Relaxed structures: Immm Sr2PdO3(101) on I41/amd ScPO4(100)

3 cells of Sr2PdO3(101) on 2 of ScPO4(100), with [13-1] along [01-1]; the film is strained by −1.0% and −3.2% in the plane and +2.0% along its normal. The learned potential PET-MAD placed the film on the substrate, for up to three pairs of terminations. DFT then relaxed up to 6 Å on each side of the interface, with the rest of the substrate held and the rest of the film rigid, and the same atoms of each slab alone.

The interface (159 O, 24 P, 21 Pd, 24 Sc and 42 Sr atoms), relaxed in r2SCAN+rVV10:
270
Lattice="5.7973 6.5622 0 -5.7973 6.5622 0 0 0 57.6" pbc="T T F"
O -1.054 3.28 7.055
O -0.397 6.562 7.057
O 5.401 6.562 7.057
O -1.054 9.842 7.055
O 1.02 2.113 8.128
P -0.004 3.281 8.142
O 1.019 4.449 8.126
O -2.47 5.394 8.125
O 3.327 5.394 8.125
P -1.446 6.561 8.143
P 4.351 6.561 8.143
O -2.468 7.73 8.13
O 3.33 7.73 8.13
O 1.019 8.675 8.128
P -0.004 9.843 8.142
O 1.019 11.012 8.126
Sc -2.807 3.281 8.303
Sc -4.44 6.561 8.3
Sc 1.358 6.561 8.3
Sc -2.807 9.844 8.303
O -0.907 3.282 9.425
O -0.543 6.56 9.425
O 5.255 6.56 9.425
O -0.907 9.844 9.425
O 2.434 3.282 10.329
O -3.886 6.561 10.328
O 1.911 6.561 10.328
O 2.434 9.844 10.329
O 0.482 2.093 11.513
Sc -1.427 3.283 11.502
P 1.454 3.281 11.515
O 0.483 4.469 11.515
O -1.932 5.374 11.515
O 3.865 5.374 11.515
P -2.904 6.562 11.514
Sc -0.02 6.564 11.502
P 2.894 6.562 11.514
Sc 5.777 6.564 11.502
O -1.933 7.751 11.513
O 3.864 7.751 11.513
O 0.482 8.655 11.513
Sc -1.427 9.845 11.502
P 1.454 9.843 11.515
O 0.483 11.031 11.515
O 2.421 3.281 12.701
O -3.871 6.562 12.701
O 1.927 6.562 12.701
O 2.421 9.843 12.701
O -0.972 3.281 13.61
O -0.477 6.562 13.61
O 5.32 6.562 13.61
O -0.972 9.843 13.61
O 0.972 2.095 14.796
Sc -2.899 3.281 14.796
P 0 3.281 14.796
Sc 2.899 3.281 14.796
O 0.972 4.467 14.796
O -2.421 5.376 14.796
O 3.376 5.376 14.796
Sc -4.348 6.562 14.796
P -1.449 6.562 14.796
Sc 1.449 6.562 14.796
P 4.348 6.562 14.796
O -2.421 7.748 14.796
O 3.376 7.748 14.796
O 0.972 8.657 14.796
P 0 9.843 14.796
O 0.972 11.029 14.796
O -0.972 3.281 15.982
O -0.477 6.562 15.982
O 5.32 6.562 15.982
O -0.972 9.843 15.982
O 2.421 3.281 16.891
O -3.871 6.562 16.891
O 1.927 6.562 16.891
O 2.421 9.843 16.891
Sc 0 0 18.077
O 0.477 2.095 18.077
Sc -1.449 3.281 18.077
P 1.449 3.281 18.077
O 0.477 4.467 18.077
O -1.927 5.376 18.077
O 3.871 5.376 18.077
P -2.899 6.562 18.077
Sc 0 6.562 18.077
P 2.899 6.562 18.077
O -1.927 7.748 18.077
O 3.871 7.748 18.077
O 0.477 8.657 18.077
Sc -1.449 9.843 18.077
P 1.449 9.843 18.077
O 0.477 11.029 18.077
O 2.421 3.281 19.263
O -3.871 6.562 19.263
O 1.927 6.562 19.263
O 2.421 9.843 19.263
O -0.972 3.281 20.172
O -0.477 6.562 20.172
O 5.32 6.562 20.172
O -0.972 9.843 20.172
Sc -2.913 3.299 21.332
P 0.009 3.297 21.344
Sc 2.883 3.296 21.344
O 0.982 4.477 21.325
O 0.97 11.045 21.347
O 0.97 2.102 21.382
O -2.431 5.389 21.356
O 3.385 5.376 21.352
Sc -4.312 6.569 21.355
P -1.427 6.572 21.388
Sc 1.427 6.57 21.445
P 4.347 6.569 21.355
O -2.425 7.762 21.368
O 3.393 7.771 21.37
O 0.977 8.671 21.366
P 0.004 9.854 21.351
O -0.975 3.332 22.533
O 5.343 6.555 22.542
O -0.974 9.87 22.549
O -0.472 6.567 22.571
O 2.359 9.885 23.436
O 2.342 3.43 23.456
O 2.098 6.535 23.452
O -3.8 6.551 23.477
Sc -1.508 3.309 24.5
Sc -1.511 9.848 24.536
Sc -5.718 6.629 24.56
O 0.466 2.171 24.664
P 1.437 3.374 24.722
P 2.965 6.578 24.693
O 3.972 7.769 24.69
O 0.469 8.692 24.746
P 1.482 9.853 24.716
O 4.025 5.419 24.82
P -2.923 6.604 24.762
O -1.969 7.817 24.77
O 0.468 11.024 24.836
O 0.373 4.497 24.926
O -1.912 5.443 24.91
Sc -0.028 6.752 25.374
O 2.478 3.385 25.822
O -4.001 6.599 25.847
O 2.551 9.861 25.8
O 2.053 6.534 25.902
O -0.418 6.893 27.262
Sr -0.412 4.398 27.627
Sr 1.542 11.291 27.742
Sr 3.332 4.775 27.76
Pd -2.28 7.026 28.409
O -2.334 9.033 28.359
O 1.452 9.028 28.418
O -0.446 2.327 28.451
Pd 1.384 7.039 28.519
Pd 5.359 6.969 28.802
O -2.203 4.992 29.048
O 1.321 4.987 29.113
O -4.189 6.867 29.114
O 3.324 6.877 29.149
O -0.449 11.53 29.252
Sr -0.458 9.227 29.907
Sr 1.536 2.58 29.973
Sr 3.379 9.162 29.978
Sr -0.456 5.548 30.966
Sr -4.322 5.598 31.135
Sr 3.399 5.598 31.151
O -0.454 3.251 31.696
O -2.402 9.829 31.741
O 1.488 9.834 31.745
O -0.458 7.807 31.89
Pd -0.458 1.287 32.211
Pd -2.367 7.855 32.246
Pd 1.452 7.858 32.245
O -4.314 7.814 32.441
O 3.398 7.821 32.452
O -2.339 5.87 32.771
O 1.42 5.872 32.777
O -0.459 12.424 32.794
Sr -2.391 3.513 33.482
Sr 1.474 3.513 33.482
Sr -0.459 10.075 33.482
Sr -4.324 6.49 34.493
Sr -0.459 6.49 34.493
Sr 3.406 6.49 34.493
O -0.459 4.151 35.162
O 3.406 4.151 35.162
O 1.474 10.713 35.162
Pd -0.459 2.181 35.718
O 1.474 2.185 35.716
Pd -2.392 8.743 35.718
O -0.459 8.747 35.716
Pd 1.473 8.743 35.718
O 3.406 8.747 35.716
O -2.391 6.775 36.274
O 1.473 6.775 36.274
O 5.338 6.775 36.274
Sr -2.391 4.438 36.942
Sr 1.474 4.438 36.942
Sr -0.459 11 36.942
Sr -4.324 7.414 37.952
Sr -0.459 7.414 37.952
Sr 3.406 7.414 37.952
O -4.323 5.076 38.621
O -0.458 5.076 38.621
O 3.406 5.076 38.621
O -2.391 3.11 39.176
Pd -0.459 3.106 39.177
O 1.474 3.11 39.176
Pd -2.392 9.668 39.177
O -0.459 9.672 39.176
Pd 1.473 9.668 39.177
O -0.459 1.138 39.733
O -2.391 7.7 39.733
O 1.474 7.7 39.733
Sr -2.391 5.362 40.401
Sr 1.474 5.362 40.401
Sr -0.459 11.925 40.401
Sr 1.474 1.777 41.412
Sr -0.459 8.339 41.412
Sr 3.406 8.339 41.412
O -4.323 6.001 42.08
O -0.459 6 42.08
O 3.406 6 42.08
O -2.391 4.035 42.635
Pd -0.459 4.03 42.636
O 1.474 4.035 42.635
Pd 3.406 4.03 42.636
O -0.459 10.597 42.635
Pd 1.473 10.592 42.636
O -0.459 2.062 43.192
O -2.391 8.625 43.192
O 1.474 8.625 43.192
Sr -2.391 6.287 43.86
Sr 1.474 6.287 43.86
Sr 5.339 6.287 43.86
Sr 1.474 2.702 44.871
Sr -0.459 9.264 44.871
Sr 3.406 9.264 44.871
O -4.323 6.925 45.539
O -0.459 6.925 45.539
O 3.406 6.925 45.539
O -2.39 4.976 45.934
O 1.475 4.976 45.934
O -0.458 11.539 45.934
Pd -4.322 4.946 46.16
Pd -0.458 4.946 46.16
Pd 3.407 4.946 46.16
O -0.456 2.976 46.659
O -2.388 9.539 46.659
O 1.477 9.539 46.659
Sr -0.458 0.626 47.257
Sr -2.391 7.188 47.257
Sr 1.474 7.188 47.257
Sr -2.388 3.65 48.367
Sr 1.477 3.65 48.367
Sr -0.455 10.212 48.367
O -4.323 7.838 49.145
O -0.458 7.838 49.145
O 3.407 7.838 49.145
O -2.389 5.963 49.382
O 1.476 5.963 49.382
O -0.456 12.525 49.382
Pd -4.321 5.771 49.655
Pd -0.456 5.771 49.655
Pd 3.409 5.771 49.655
O -0.452 3.787 49.965
O -2.385 10.349 49.965
O 1.48 10.349 49.965
Sr -0.456 1.558 50.568
Sr -2.388 8.12 50.568
Sr 1.477 8.12 50.568

The strained slab of Immm Sr2PdO3(101) alone (63 O, 21 Pd and 42 Sr atoms), relaxed in r2SCAN+rVV10:
126
Lattice="5.7973 6.5622 0 -5.7973 6.5622 0 0 0 35.84" pbc="T T F"
Sr -0.53 4.859 6.546
Sr 3.335 4.859 6.546
Sr 1.402 11.421 6.546
O -0.53 2.633 7.134
O -2.462 9.195 7.134
O 1.403 9.195 7.134
Pd -0.53 0.64 7.401
Pd -2.463 7.203 7.401
Pd 1.402 7.203 7.401
O -4.395 7.038 7.724
O -0.53 7.038 7.724
O 3.334 7.038 7.724
O -2.463 5.151 7.936
O 1.402 5.151 7.936
O -0.53 11.713 7.936
Sr 1.402 2.764 8.729
Sr -0.53 9.326 8.729
Sr 3.335 9.326 8.729
Sr -4.395 5.795 9.834
Sr -0.53 5.795 9.834
Sr 3.335 5.795 9.834
O -0.53 3.478 10.518
O -2.463 10.04 10.518
O 1.402 10.04 10.518
O -4.395 8.014 10.888
O -0.53 8.014 10.888
O 3.334 8.014 10.888
Pd -0.53 1.528 11.107
Pd -2.463 8.09 11.107
Pd 1.402 8.09 11.107
O -2.463 6.094 11.582
O 1.402 6.094 11.582
O 5.267 6.094 11.583
Sr -2.463 3.742 12.23
Sr 1.402 3.742 12.23
Sr -0.531 10.304 12.23
Sr -4.396 6.719 13.241
Sr -0.531 6.719 13.241
Sr 3.334 6.718 13.241
O -0.53 4.38 13.909
O 3.334 4.38 13.909
O 1.402 10.942 13.909
Pd -0.531 2.409 14.466
O 1.402 2.414 14.464
Pd -2.464 8.972 14.466
O -0.531 8.976 14.464
Pd 1.401 8.972 14.466
O 3.334 8.976 14.464
O -2.463 7.004 15.022
O 1.402 7.004 15.022
O 5.266 7.004 15.022
Sr -2.463 4.666 15.69
Sr 1.402 4.666 15.69
Sr -0.531 11.229 15.69
Sr -4.396 7.643 16.7
Sr -0.531 7.643 16.7
Sr 3.334 7.643 16.7
O -4.395 5.305 17.369
O -0.53 5.305 17.369
O 3.334 5.305 17.369
O -2.463 3.339 17.924
Pd -0.531 3.334 17.925
O 1.402 3.339 17.924
Pd -2.463 9.896 17.925
O -0.531 9.901 17.924
Pd 1.401 9.897 17.925
O -0.531 1.367 18.481
O -2.463 7.929 18.481
O 1.401 7.929 18.481
Sr -2.463 5.591 19.149
Sr 1.402 5.591 19.149
Sr -0.531 12.153 19.149
Sr 1.402 2.006 20.159
Sr -0.531 8.568 20.159
Sr 3.334 8.568 20.159
O -4.395 6.229 20.828
O -0.53 6.229 20.828
O 3.334 6.229 20.828
O -2.463 4.263 21.383
Pd -0.531 4.259 21.384
O 1.401 4.263 21.383
Pd 3.334 4.259 21.384
O -0.531 10.825 21.383
Pd 1.401 10.821 21.384
O -0.531 2.291 21.94
O -2.463 8.853 21.94
O 1.401 8.853 21.94
Sr -2.463 6.516 22.608
Sr 1.402 6.516 22.608
Sr 5.267 6.516 22.608
Sr -2.463 2.93 23.619
Sr 1.402 2.93 23.619
Sr -0.531 9.493 23.619
O -4.395 7.154 24.287
O -0.53 7.154 24.287
O 3.334 7.154 24.287
O -2.462 5.205 24.682
O 1.403 5.205 24.682
O -0.53 11.767 24.682
Pd -4.394 5.175 24.908
Pd -0.529 5.175 24.908
Pd 3.335 5.175 24.908
O -0.528 3.205 25.407
O -2.46 9.767 25.407
O 1.405 9.767 25.407
Sr -0.53 0.855 26.005
Sr -2.463 7.417 26.005
Sr 1.402 7.417 26.005
Sr -2.46 3.879 27.114
Sr 1.405 3.879 27.114
Sr -0.527 10.441 27.114
O -4.395 8.067 27.893
O -0.53 8.067 27.893
O 3.335 8.067 27.893
O -2.461 6.192 28.13
O 1.404 6.192 28.13
O 5.269 6.192 28.13
Pd -4.393 6 28.403
Pd -0.528 6 28.403
Pd 3.337 6 28.403
O -0.524 4.015 28.713
O 3.341 4.015 28.713
O 1.408 10.578 28.713
Sr -0.528 1.787 29.316
Sr -2.46 8.349 29.316
Sr 1.405 8.349 29.316
